Relaxed point defects in Ca2Al2Sn2O9 (Pbcn)

Each is one defect in a periodic cell, named by the atoms that it adds and removes. Nearby atoms may have rearranged, and its site needn't be the most stable one. Unless it was free, the lattice is the bulk crystal's, which may come from another functional.

One Sn vacancy (Al16Ca16O72Sn15, charge -3, atomic moments summing to 0.8 μB), loosely relaxed in r2SCAN:
119
Lattice="8.9948 -5.5003 0 8.9948 5.5003 0 0 0 14.9142" pbc="T T T"
Al 10.428 -1.712 0.41
Al 3.105 1.05 0.393
Al 12.073 1.031 0.428
Al 10.424 3.799 0.443
O 11.128 -3.155 1.098
O 2.482 -0.443 1.085
O 11.429 -0.424 1.138
O 13.599 1.473 1.148
O 11.052 2.307 1.094
O 8.891 -1.313 1.172
O 4.625 1.503 1.162
O 8.905 4.189 1.194
O 5.962 -1.054 1.335
O 7.53 1.691 1.331
O 7.42 -3.784 1.444
O 14.991 -1.04 1.354
Ca 9.572 -4.702 1.991
Ca 3.904 -1.997 2.147
Ca 12.905 -1.987 2.118
Ca 9.587 0.743 2.137
Sn 7.565 -2.01 2.506
Sn 5.898 0.733 2.465
Sn 14.868 0.736 2.514
Sn 7.583 3.475 2.487
O 5.953 -2.926 3.443
O 7.479 -0.185 3.409
O 16.439 -0.221 3.444
O 6.009 2.542 3.419
O 8.971 -2.901 3.747
O 4.491 -0.157 3.731
O 8.978 2.576 3.746
O 13.467 -0.158 3.751
O 1.479 -0.179 4.02
O 11.99 -2.917 4.052
O 10.471 -0.176 4.069
O 11.976 2.564 4.056
Sn 3.075 0.746 4.944
Sn 10.382 -2.008 4.967
Sn 12.069 0.745 4.987
Sn 10.374 3.501 4.955
Ca 8.386 -4.732 5.265
Ca 5.051 -1.978 5.302
Ca 14.075 -1.984 5.277
Ca 8.384 0.779 5.288
O 10.443 -3.795 6.086
O 2.997 -1.039 6.091
O 12.016 -1.046 6.111
O 10.446 1.712 6.103
O 9.099 -1.253 6.325
O 6.524 -0.414 6.334
O 4.35 1.493 6.317
O 13.345 1.497 6.346
O 9.097 4.248 6.319
O 6.912 -3.177 6.351
O 15.518 -0.427 6.378
O 6.923 2.331 6.373
Al 7.549 -1.687 6.989
Al 5.887 1.06 7.016
Al 14.889 1.058 7.033
Al 7.564 3.814 7.031
Al 10.366 -3.799 7.866
Al 3.053 -1.051 7.873
Al 12.077 -1.059 7.894
Al 10.398 1.694 7.882
O 8.798 -4.244 8.457
O 11.013 -2.314 8.492
O 4.61 -1.482 8.496
O 13.625 -1.505 8.54
O 2.412 0.438 8.485
O 11.451 0.442 8.505
O 8.838 1.247 8.496
O 11.013 3.188 8.512
O 7.462 -1.675 8.731
O 14.919 1.045 8.793
O 5.937 1.055 8.774
O 7.533 3.798 8.788
Ca 9.563 4.756 9.648
Ca 9.553 -0.792 9.654
Ca 3.85 1.938 9.66
Ca 12.88 1.995 9.679
Sn 7.585 -3.472 9.915
Sn 5.894 -0.743 9.906
Sn 7.61 2.011 9.926
Sn 14.858 -0.74 9.97
O 5.917 -2.574 10.791
O 7.492 0.195 10.82
O 16.476 0.196 10.832
O 6.033 2.931 10.83
O 8.85 -2.461 11.021
O 4.519 0.142 11.13
O 9.023 2.874 11.145
O 13.489 0.164 11.209
O 12.325 -2.432 11.444
O 1.508 -0.02 11.477
O 10.524 0.228 11.474
O 12.021 2.935 11.55
Sn 10.411 2.02 12.438
Sn 12.017 -0.793 12.522
Sn 3.114 -0.683 12.454
Ca 8.512 -0.905 12.677
Ca 5.077 2.039 12.733
Ca 14.095 1.966 12.722
Ca 8.627 5.009 12.768
O 10.473 -1.524 13.622
O 3.328 0.942 13.615
O 12.05 1.056 13.583
O 10.466 3.768 13.607
O 4.423 -1.586 13.781
O 6.558 0.438 13.839
O 9.154 1.248 13.821
O 7.02 3.226 13.844
O 7.036 -2.324 13.885
O 13.385 -1.446 13.91
O 15.556 0.485 13.852
O 9.185 -4.481 14.435
Al 5.939 -1.063 14.448
Al 7.604 1.703 14.445
Al 14.965 -1.028 14.474
Al 7.611 -3.81 14.586

One interstitial O atom (Al16Ca16O73Sn16, charge -2), loosely relaxed in r2SCAN:
121
Lattice="8.9948 -5.5003 0 8.9948 5.5003 0 0 0 14.9142" pbc="T T T"
O 5.025 0.897 0.147
Al 10.437 -1.703 0.384
Al 12.101 1.051 0.42
Al 10.408 3.765 0.396
Al 3.286 1.002 0.535
O 11.102 -3.186 0.931
O 2.458 -0.494 0.992
O 8.901 -1.296 1.085
O 11.453 -0.431 1.05
O 13.63 1.478 1.134
O 11.057 2.299 1.069
O 8.867 4.234 1.066
O 7.541 1.689 1.29
O 7.555 -3.814 1.35
O 5.997 -1.115 1.363
O 14.931 -1.084 1.351
Ca 9.679 -4.725 2.072
Ca 9.587 0.728 2.144
Ca 3.92 -1.983 2.184
Ca 12.82 -1.956 2.26
O 3.917 1.295 2.268
Sn 5.829 0.723 2.407
Sn 7.6 -2.008 2.466
Sn 14.924 0.719 2.48
Sn 7.628 3.455 2.451
O 7.535 -0.16 3.329
O 6.064 -3 3.444
O 16.516 -0.228 3.375
O 6.096 2.53 3.418
O 9.024 -2.887 3.72
O 9.057 2.605 3.708
O 13.52 -0.149 3.761
O 4.722 -0.379 3.917
O 1.57 -0.188 3.996
O 10.514 -0.202 4.07
O 12.021 2.534 4.07
O 12.013 -2.826 4.208
Sn 3.241 0.727 4.77
Sn 10.377 -2.015 5.039
Sn 12.104 0.73 4.998
Sn 10.44 3.509 4.97
Ca 8.421 -4.74 5.231
Ca 8.383 0.775 5.229
Ca 5.122 -2.057 5.338
Ca 14.103 -1.998 5.279
O 10.398 -3.804 6.111
O 3.034 -1.042 6.084
O 10.459 1.704 6.104
O 12.044 -1.012 6.155
O 4.378 1.469 6.297
O 9.133 4.243 6.324
O 6.993 -3.21 6.415
O 9.134 -1.205 6.389
O 6.562 -0.451 6.404
O 15.55 -0.453 6.389
O 13.374 1.464 6.402
O 6.962 2.304 6.396
Al 7.602 -1.702 7.039
Al 5.905 1.037 7.007
Al 14.932 1.03 7.043
Al 7.604 3.792 7.023
Al 3.095 -1.038 7.847
Al 10.418 -3.813 7.867
Al 12.089 -1.043 7.911
Al 10.416 1.701 7.874
O 11.04 -2.315 8.52
O 4.64 -1.498 8.528
O 2.475 0.439 8.525
O 11.451 0.446 8.548
O 8.873 1.273 8.548
O 11.052 3.195 8.502
O 8.886 -4.268 8.576
O 13.63 -1.499 8.579
O 7.551 -1.721 8.803
O 14.969 1.034 8.814
O 5.946 1.052 8.785
O 7.547 3.797 8.8
Ca 9.594 -0.755 9.629
Ca 12.909 1.997 9.629
Ca 9.612 4.727 9.632
Ca 3.902 1.985 9.654
Sn 7.617 -3.498 9.934
Sn 5.899 -0.737 9.918
Sn 7.597 2.003 9.931
Sn 14.902 -0.751 9.95
O 6.007 -2.562 10.83
O 7.538 0.156 10.781
O 16.495 0.183 10.858
O 6.006 2.923 10.863
O 9.018 -2.611 11.164
O 4.49 0.151 11.153
O 13.51 0.16 11.176
O 8.992 2.892 11.178
O 11.991 -2.539 11.498
O 1.472 0.204 11.489
O 10.535 0.21 11.493
O 11.975 2.97 11.484
Sn 3.068 -0.706 12.439
Sn 12.122 -0.732 12.432
Sn 10.412 2.018 12.424
Sn 10.414 -3.484 12.462
Ca 8.427 -0.818 12.716
Ca 5.081 1.924 12.844
Ca 14.108 2.076 12.768
Ca 8.399 4.787 12.767
O 10.477 -1.658 13.531
O 10.439 3.805 13.535
O 6.814 0.407 13.561
O 2.934 1.053 13.554
O 12.084 1.061 13.556
O 4.378 -1.474 13.724
O 9.047 -4.167 13.77
O 13.378 -1.497 13.809
O 6.983 3.214 13.836
O 6.871 -2.22 13.899
O 15.511 0.473 13.87
O 9.246 1.299 13.879
Al 7.629 1.698 14.422
Al 7.526 -3.711 14.493
Al 14.915 -1.043 14.489
Al 5.823 -0.764 14.483

One interstitial O atom (Al16Ca16O73Sn16, charge -1, atomic moments summing to 0.9 μB), loosely relaxed in r2SCAN:
121
Lattice="8.9948 -5.5003 0 8.9948 5.5003 0 0 0 14.9142" pbc="T T T"
O 4.997 0.941 0.001
Al 10.423 -1.699 0.377
Al 3.218 1.039 0.404
Al 12.099 1.067 0.415
Al 10.423 3.797 0.404
O 11.074 -3.185 0.96
O 2.475 -0.446 1.012
O 11.439 -0.417 1.036
O 8.895 -1.275 1.095
O 13.63 1.484 1.136
O 11.069 2.326 1.071
O 8.882 4.241 1.091
O 7.505 1.678 1.321
O 7.561 -3.817 1.352
O 14.933 -1.088 1.368
O 6 -1.032 1.392
O 4.245 1.453 1.874
Ca 9.676 -4.727 2.115
Ca 9.603 0.748 2.139
Ca 3.921 -1.965 2.182
Ca 12.804 -1.881 2.243
Sn 7.62 -2.024 2.459
Sn 14.926 0.728 2.479
Sn 7.631 3.472 2.466
Sn 5.947 0.716 2.587
O 6.047 -2.963 3.416
O 7.58 -0.215 3.415
O 16.521 -0.207 3.385
O 6.161 2.528 3.514
O 9.036 -2.909 3.716
O 9.065 2.591 3.701
O 13.537 -0.147 3.761
O 4.61 -0.239 3.899
O 1.561 -0.199 4.038
O 10.555 -0.216 4.035
O 12.024 -2.933 4.119
O 12.034 2.547 4.073
Sn 10.41 -2.022 4.993
Sn 3.147 0.723 4.988
Sn 12.119 0.729 4.994
Sn 10.431 3.485 4.97
Ca 8.419 -4.751 5.256
Ca 5.117 -2.027 5.314
Ca 14.114 -2.004 5.305
Ca 8.412 0.778 5.286
O 10.454 -3.819 6.11
O 3.04 -1.065 6.124
O 12.048 -1.05 6.122
O 10.475 1.689 6.103
O 9.142 4.229 6.335
O 6.979 -3.204 6.39
O 9.145 -1.248 6.353
O 6.563 -0.445 6.399
O 15.561 -0.448 6.391
O 4.373 1.492 6.397
O 13.376 1.473 6.386
O 6.967 2.302 6.413
Al 7.605 -1.708 7.025
Al 5.924 1.038 7.042
Al 14.929 1.036 7.037
Al 7.608 3.793 7.033
Al 10.413 -3.818 7.882
Al 3.096 -1.061 7.891
Al 12.089 -1.06 7.891
Al 10.42 1.69 7.877
O 8.866 -4.27 8.542
O 11.04 -2.323 8.516
O 2.461 0.426 8.53
O 11.454 0.428 8.529
O 8.869 1.26 8.533
O 11.049 3.176 8.525
O 4.644 -1.507 8.552
O 13.634 -1.502 8.557
O 7.549 -1.722 8.791
O 5.96 1.042 8.811
O 14.96 1.039 8.807
O 7.548 3.793 8.805
Ca 9.595 -0.759 9.629
Ca 3.905 1.982 9.631
Ca 12.901 1.98 9.642
Ca 9.595 4.72 9.628
Sn 7.604 -3.501 9.918
Sn 5.906 -0.746 9.933
Sn 14.897 -0.75 9.939
Sn 7.604 1.997 9.931
O 6.013 -2.567 10.845
O 7.54 0.156 10.795
O 16.489 0.184 10.848
O 6.008 2.929 10.85
O 9.005 -2.606 11.144
O 4.489 0.147 11.157
O 13.505 0.15 11.18
O 8.987 2.887 11.186
O 11.986 -2.539 11.487
O 1.464 0.192 11.474
O 10.519 0.208 11.502
O 11.97 2.953 11.498
Sn 10.386 -3.487 12.42
Sn 3.064 -0.719 12.417
Sn 12.107 -0.733 12.432
Sn 10.394 2.013 12.442
Ca 8.413 -0.813 12.719
Ca 5.07 1.971 12.756
Ca 14.097 2.061 12.768
Ca 8.384 4.769 12.756
O 10.461 -1.676 13.526
O 2.902 1.059 13.508
O 10.436 3.812 13.544
O 6.761 0.394 13.579
O 12.068 1.062 13.556
O 9.039 -4.179 13.749
O 4.355 -1.473 13.755
O 13.355 -1.504 13.821
O 6.964 3.202 13.847
O 6.864 -2.241 13.926
O 15.497 0.457 13.878
O 9.206 1.284 13.884
Al 7.593 1.686 14.441
Al 7.527 -3.741 14.49
Al 14.898 -1.056 14.499
Al 5.831 -0.822 14.498

One interstitial Ca atom (Al16Ca17O72Sn16, charge +2), loosely relaxed in r2SCAN:
121
Lattice="8.9948 -5.5003 0 8.9948 5.5003 0 0 0 14.9142" pbc="T T T"
Al 3.1 1.059 0.211
Al 10.409 -1.72 0.395
Al 12.079 1.019 0.386
Al 10.426 3.757 0.368
O 11.058 -3.227 1.036
O 2.429 -0.407 0.984
O 8.87 4.166 1.046
O 8.873 -1.276 1.082
O 11.441 -0.456 1.053
O 13.623 1.431 1.082
O 11.09 2.31 1.059
O 4.531 1.432 1.203
O 7.458 -3.759 1.275
O 14.988 -1.044 1.322
O 7.531 1.688 1.347
O 5.966 -1.034 1.358
Ca 9.291 -4.805 1.941
Ca 3.971 -2.124 2.121
Ca 12.958 -1.823 2.152
Ca 9.623 0.754 2.152
Sn 7.627 -2.011 2.469
Sn 5.984 0.734 2.49
Sn 14.906 0.743 2.465
Sn 7.61 3.47 2.465
Ca 2.877 0.928 2.73
O 16.544 -0.17 3.329
O 6.023 -2.936 3.379
O 7.544 -0.206 3.41
O 6.005 2.574 3.384
O 9.08 -2.927 3.666
O 13.527 -0.137 3.728
O 9.023 2.618 3.708
O 4.521 -0.056 3.839
O 10.548 -0.188 4.036
O 1.576 -0.141 4.139
O 12.019 2.585 4.064
O 12.059 -2.957 4.203
Sn 10.403 -1.976 4.997
Sn 12.117 0.752 4.999
Sn 10.412 3.486 4.983
Ca 8.409 -4.72 5.275
Ca 5.128 -1.994 5.299
Ca 14.135 -1.959 5.328
Ca 8.425 0.774 5.299
Sn 3.102 0.766 5.418
O 12.039 -1.037 6.113
O 10.48 1.712 6.108
O 10.437 -3.761 6.187
O 3.082 -1.093 6.204
O 9.125 -1.238 6.341
O 9.167 4.277 6.339
O 6.973 -3.17 6.378
O 6.548 -0.414 6.398
O 15.585 -0.415 6.37
O 13.392 1.5 6.351
O 7.002 2.334 6.371
O 4.42 1.61 6.59
Al 7.59 -1.683 7.042
Al 14.935 1.061 7.035
Al 7.628 3.823 7.028
Al 6.009 1.082 7.095
Al 12.096 -1.038 7.893
Al 10.412 1.698 7.892
Al 10.379 -3.772 7.97
Al 3.098 -1.087 7.988
O 11.05 -2.29 8.549
O 13.656 -1.473 8.526
O 2.457 0.445 8.507
O 11.459 0.446 8.525
O 8.856 1.244 8.523
O 8.842 -4.249 8.576
O 4.655 -1.509 8.597
O 11.024 3.174 8.576
O 7.554 -1.695 8.812
O 6.014 1.048 8.845
O 14.965 1.059 8.803
O 7.561 3.801 8.794
Ca 9.603 -0.749 9.639
Ca 3.948 2.006 9.584
Ca 12.913 1.958 9.635
Ca 9.568 4.74 9.632
Sn 7.584 -3.486 9.943
Sn 14.91 -0.733 9.92
Sn 7.627 2.011 9.933
Sn 5.934 -0.741 9.951
O 6.028 2.954 10.828
O 6.009 -2.558 10.868
O 7.518 0.202 10.879
O 16.497 0.191 10.85
O 8.981 -2.59 11.185
O 4.514 0.149 11.161
O 13.511 0.144 11.183
O 9.012 2.898 11.184
O 11.987 -2.543 11.463
O 1.49 0.187 11.5
O 10.503 0.186 11.521
O 12.018 2.922 11.514
Sn 10.387 -3.477 12.379
Sn 12.113 -0.751 12.416
Sn 3.113 -0.746 12.373
Sn 10.403 2.003 12.423
Ca 8.417 -0.741 12.746
Ca 5.152 2.003 12.662
Ca 14.069 2.008 12.723
Ca 8.412 4.742 12.718
O 3.079 1.089 13.424
O 10.473 -1.717 13.547
O 12.047 1.039 13.544
O 10.471 3.802 13.526
O 9.156 -4.218 13.848
O 6.927 -2.273 13.807
O 13.357 -1.516 13.831
O 15.536 0.454 13.802
O 9.161 1.272 13.849
O 6.97 3.204 13.829
O 4.329 -1.429 13.854
O 6.533 0.477 13.864
Al 7.564 -3.762 14.406
Al 14.915 -1.036 14.448
Al 5.903 -1.018 14.479
Al 7.604 1.723 14.476

One interstitial Ca atom (Al16Ca17O72Sn16, charge +1, atomic moments summing to 0.9 μB), loosely relaxed in r2SCAN:
121
Lattice="8.9948 -5.5003 0 8.9948 5.5003 0 0 0 14.9142" pbc="T T T"
Al 3.093 1.045 0.259
Al 10.436 -1.752 0.405
Al 12.088 1.009 0.387
Al 10.436 3.757 0.397
O 8.889 -1.303 1.039
O 11.454 -0.47 1.048
O 2.444 -0.419 1.029
O 13.646 1.42 1.041
O 8.864 4.154 1.043
O 11.066 -3.25 1.086
O 11.097 2.296 1.055
O 4.544 1.425 1.178
O 7.488 -3.797 1.271
O 6.045 -1.084 1.278
O 14.99 -1.069 1.317
O 7.545 1.676 1.307
Ca 9.326 -4.837 2.011
Ca 4.019 -2.11 2.101
Ca 9.619 0.741 2.139
Ca 12.959 -1.851 2.153
Sn 7.642 -2.029 2.44
Sn 6.023 0.688 2.419
Sn 14.899 0.727 2.448
Sn 7.6 3.439 2.467
Ca 2.962 0.86 2.896
O 16.496 -0.206 3.338
O 6.048 -2.966 3.362
O 7.614 -0.212 3.351
O 6.001 2.52 3.377
O 4.665 -0.299 3.57
O 9.061 -2.921 3.67
O 13.511 -0.114 3.723
O 9.001 2.584 3.705
O 1.369 -0.2 4.003
O 12.042 -2.786 4.126
O 10.516 -0.127 4.051
O 12.016 2.603 4.051
Sn 10.38 -1.937 4.967
Sn 12.102 0.786 4.998
Sn 10.393 3.515 4.952
Ca 8.409 -4.721 5.244
Ca 5.098 -1.964 5.236
Ca 14.111 -1.929 5.291
Ca 8.404 0.802 5.255
Sn 3.123 0.845 5.622
O 12.021 -1.001 6.127
O 10.458 1.742 6.108
O 10.38 -3.699 6.21
O 3.044 -1.133 6.232
O 9.09 -1.202 6.321
O 6.956 -3.142 6.371
O 6.498 -0.373 6.402
O 15.566 -0.396 6.376
O 13.379 1.523 6.359
O 6.994 2.36 6.364
O 9.162 4.289 6.361
O 4.405 1.751 6.827
Al 7.557 -1.649 7.028
Al 14.926 1.089 7.031
Al 7.617 3.848 7.029
Al 6.018 1.131 7.134
Al 12.083 -1.02 7.899
Al 10.394 1.714 7.885
Al 10.339 -3.741 7.988
Al 3.072 -1.103 8.002
O 2.417 0.447 8.478
O 11.433 0.459 8.531
O 8.842 1.262 8.532
O 8.817 -4.244 8.594
O 11.035 -2.272 8.565
O 4.631 -1.482 8.633
O 13.632 -1.433 8.569
O 11.007 3.169 8.62
O 7.537 -1.679 8.806
O 14.964 1.077 8.808
O 7.544 3.812 8.801
O 6.045 1.056 8.884
Ca 3.951 2.01 9.543
Ca 9.588 -0.728 9.637
Ca 12.903 1.96 9.638
Ca 9.553 4.748 9.633
Sn 14.913 -0.719 9.934
Sn 7.573 -3.471 9.955
Sn 5.931 -0.735 9.974
Sn 7.635 2.025 9.962
O 6.032 2.966 10.85
O 6.005 -2.553 10.882
O 7.536 0.198 10.892
O 16.499 0.201 10.866
O 8.998 -2.589 11.177
O 4.513 0.163 11.172
O 13.513 0.153 11.194
O 9.023 2.906 11.2
O 12.011 -2.563 11.466
O 1.506 0.175 11.496
O 10.509 0.176 11.524
O 12.026 2.914 11.52
Sn 10.401 -3.487 12.374
Sn 3.124 -0.756 12.384
Sn 12.12 -0.761 12.414
Sn 10.42 2 12.428
Ca 5.134 1.996 12.676
Ca 14.083 1.981 12.733
Ca 8.423 4.732 12.731
Ca 8.451 -0.758 12.752
O 12.047 1.028 13.543
O 3.068 1.064 13.456
O 10.49 3.8 13.547
O 10.502 -1.739 13.552
O 9.173 -4.238 13.828
O 6.959 -2.309 13.764
O 4.359 -1.464 13.829
O 13.368 -1.517 13.823
O 15.559 0.431 13.803
O 6.554 0.456 13.825
O 9.172 1.261 13.834
O 6.97 3.189 13.811
Al 7.59 -3.786 14.41
Al 5.939 -1.05 14.429
Al 7.61 1.709 14.446
Al 14.925 -1.052 14.45

One interstitial Al atom (Al17Ca16O72Sn16, charge +3), loosely relaxed in r2SCAN:
121
Lattice="8.9948 -5.5003 0 8.9948 5.5003 0 0 0 14.9142" pbc="T T T"
Al 2.995 1.115 0.307
Al 10.36 -1.71 0.416
Al 12.062 1.024 0.388
Al 10.438 3.812 0.456
O 10.964 -3.216 1.138
O 8.827 -1.252 1.095
O 11.399 -0.442 1.053
O 13.619 1.397 1.076
O 11.104 2.34 1.08
O 8.879 4.228 1.094
O 7.444 -3.761 1.294
O 14.969 -1.073 1.34
O 2.442 -0.325 1.256
O 7.49 1.707 1.333
O 5.945 -0.995 1.363
O 4.303 1.396 1.502
Ca 9.304 -4.737 2.066
Ca 4.008 -2.17 2.115
Ca 9.603 0.764 2.132
Ca 12.879 -1.826 2.184
Sn 7.579 -2.007 2.462
Sn 14.897 0.722 2.462
Sn 6.008 0.752 2.504
Sn 7.6 3.487 2.462
Al 3.068 0.711 2.771
O 5.983 -2.944 3.374
O 7.518 -0.214 3.431
O 16.514 -0.178 3.372
O 6.026 2.561 3.415
O 8.979 -2.931 3.694
O 13.522 -0.165 3.732
O 4.414 -0.072 3.693
O 9.038 2.613 3.665
O 11.933 -3.25 3.888
O 1.772 -0.116 3.891
O 10.554 -0.247 3.984
O 12.037 2.548 4.046
Sn 10.361 -2.026 4.929
Sn 10.435 3.479 4.898
Sn 12.095 0.708 4.975
Ca 8.331 -4.675 5.293
Ca 5.107 -2.042 5.312
Ca 14.216 -1.925 5.326
Ca 8.424 0.762 5.297
Sn 3.083 0.759 5.381
O 12.03 -1.156 6.025
O 10.436 -3.779 6.13
O 10.473 1.703 6.066
O 3.061 -1.097 6.15
O 9.183 4.319 6.205
O 9.11 -1.277 6.305
O 13.366 1.434 6.339
O 6.915 -3.165 6.392
O 6.533 -0.413 6.371
O 15.614 -0.407 6.394
O 7.037 2.342 6.371
O 4.453 1.628 6.455
Al 7.571 -1.681 7.035
Al 7.688 3.832 7.011
Al 14.907 1.044 7.057
Al 6.011 1.093 7.067
Al 12.094 -1.076 7.835
Al 10.367 -3.782 7.936
Al 10.408 1.678 7.858
Al 3.085 -1.102 7.952
O 2.466 0.445 8.45
O 8.831 -4.259 8.546
O 11.048 -2.309 8.519
O 13.66 -1.482 8.482
O 11.463 0.419 8.456
O 8.857 1.224 8.506
O 10.998 3.169 8.534
O 4.635 -1.526 8.578
O 7.546 -1.696 8.804
O 5.988 1.046 8.817
O 14.941 1.057 8.817
O 7.602 3.799 8.776
Ca 9.612 -0.758 9.632
Ca 3.931 2.004 9.594
Ca 12.879 1.947 9.651
Ca 9.582 4.743 9.666
Sn 7.58 -3.488 9.937
Sn 5.913 -0.742 9.938
Sn 14.904 -0.742 9.906
Sn 7.635 2.007 9.917
O 16.497 0.183 10.84
O 6.023 2.944 10.799
O 6.003 -2.555 10.864
O 7.5 0.204 10.865
O 8.985 -2.597 11.179
O 4.503 0.142 11.179
O 13.502 0.126 11.183
O 9.008 2.898 11.202
O 11.988 -2.559 11.494
O 1.506 0.19 11.53
O 10.499 0.195 11.527
O 11.998 2.939 11.537
Sn 10.377 -3.478 12.397
Sn 12.1 -0.751 12.43
Sn 3.115 -0.739 12.422
Sn 10.396 2.014 12.453
Ca 5.125 2.015 12.648
Ca 8.405 -0.745 12.726
Ca 14.071 1.999 12.725
Ca 8.408 4.748 12.737
O 12.037 1.043 13.55
O 3.074 1.082 13.524
O 10.456 -1.724 13.569
O 10.484 3.84 13.609
O 6.926 -2.269 13.823
O 15.531 0.455 13.817
O 6.957 3.215 13.83
O 9.158 -4.217 13.868
O 13.336 -1.521 13.86
O 4.304 -1.45 13.913
O 6.477 0.499 13.884
O 9.145 1.265 13.859
Al 7.563 -3.766 14.425
Al 5.892 -1.02 14.482
Al 14.899 -1.032 14.461
Al 7.584 1.728 14.459

One interstitial Al atom (Al17Ca16O72Sn16, charge +2, atomic moments summing to 0.7 μB), loosely relaxed in r2SCAN:
121
Lattice="8.9948 -5.5003 0 8.9948 5.5003 0 0 0 14.9142" pbc="T T T"
Al 2.985 1.117 0.308
Al 10.356 -1.705 0.41
Al 12.06 1.026 0.388
Al 10.437 3.815 0.456
O 11.4 -0.442 1.049
O 10.947 -3.214 1.121
O 8.819 -1.242 1.068
O 13.62 1.399 1.059
O 11.099 2.339 1.077
O 8.872 4.232 1.075
O 2.443 -0.33 1.248
O 7.442 -3.769 1.283
O 14.964 -1.076 1.33
O 5.948 -1.005 1.345
O 7.49 1.706 1.321
O 4.293 1.398 1.495
Ca 9.303 -4.738 2.067
Ca 4.015 -2.171 2.116
Ca 9.594 0.763 2.132
Ca 12.882 -1.832 2.185
Sn 7.58 -2.007 2.455
Sn 6.009 0.746 2.504
Sn 14.89 0.721 2.462
Sn 7.601 3.488 2.462
Al 3.075 0.703 2.784
O 5.973 -2.942 3.368
O 7.539 -0.21 3.424
O 16.518 -0.173 3.369
O 6.019 2.567 3.412
O 8.969 -2.941 3.687
O 13.52 -0.173 3.734
O 4.425 -0.102 3.678
O 9.032 2.599 3.664
O 11.957 -3.246 3.884
O 1.76 -0.104 3.879
O 10.542 -0.22 3.992
O 12.051 2.553 4.047
Sn 10.358 -2.021 4.925
Sn 10.433 3.486 4.898
Sn 12.099 0.718 4.983
Ca 8.341 -4.678 5.291
Ca 5.098 -2.039 5.307
Ca 14.206 -1.928 5.324
Ca 8.434 0.764 5.297
Sn 3.096 0.767 5.403
O 12.038 -1.145 6.038
O 10.425 -3.785 6.144
O 10.469 1.706 6.077
O 3.065 -1.109 6.167
O 9.182 4.326 6.228
O 9.112 -1.264 6.321
O 6.921 -3.161 6.394
O 6.527 -0.408 6.376
O 15.607 -0.405 6.397
O 13.366 1.446 6.358
O 7.043 2.343 6.374
O 4.45 1.656 6.509
Al 7.571 -1.674 7.035
Al 7.684 3.836 7.013
Al 6.014 1.1 7.074
Al 14.91 1.051 7.057
Al 12.094 -1.076 7.839
Al 10.368 -3.787 7.941
Al 10.41 1.678 7.862
Al 3.082 -1.106 7.959
O 11.051 -2.314 8.528
O 13.657 -1.478 8.499
O 2.459 0.437 8.473
O 11.459 0.415 8.471
O 8.86 1.226 8.517
O 8.834 -4.261 8.56
O 4.633 -1.526 8.592
O 11.001 3.163 8.554
O 7.544 -1.695 8.806
O 5.997 1.046 8.826
O 14.946 1.059 8.819
O 7.598 3.801 8.781
Ca 9.61 -0.759 9.627
Ca 12.883 1.945 9.647
Ca 3.937 2.002 9.584
Ca 9.58 4.741 9.664
Sn 7.579 -3.488 9.94
Sn 5.916 -0.744 9.944
Sn 14.906 -0.74 9.911
Sn 7.634 2.007 9.924
O 16.5 0.183 10.847
O 6.022 2.945 10.806
O 6.003 -2.558 10.87
O 7.506 0.201 10.869
O 8.985 -2.592 11.177
O 4.505 0.148 11.179
O 13.504 0.131 11.185
O 9.007 2.903 11.203
O 11.992 -2.562 11.488
O 1.505 0.186 11.527
O 10.498 0.193 11.522
O 12.002 2.933 11.532
Sn 10.379 -3.479 12.391
Sn 12.101 -0.752 12.423
Sn 3.117 -0.744 12.415
Sn 10.398 2.014 12.447
Ca 5.121 2.014 12.649
Ca 8.409 -0.747 12.727
Ca 14.067 1.996 12.727
Ca 8.412 4.745 12.74
O 12.032 1.042 13.548
O 3.071 1.079 13.522
O 10.459 -1.721 13.561
O 10.488 3.837 13.607
O 6.928 -2.276 13.806
O 13.338 -1.524 13.849
O 15.531 0.449 13.805
O 9.142 1.263 13.849
O 6.954 3.211 13.818
O 9.154 -4.221 13.852
O 4.311 -1.458 13.897
O 6.48 0.493 13.867
Al 7.562 -3.771 14.42
Al 5.897 -1.026 14.472
Al 14.899 -1.035 14.457
Al 7.582 1.725 14.453
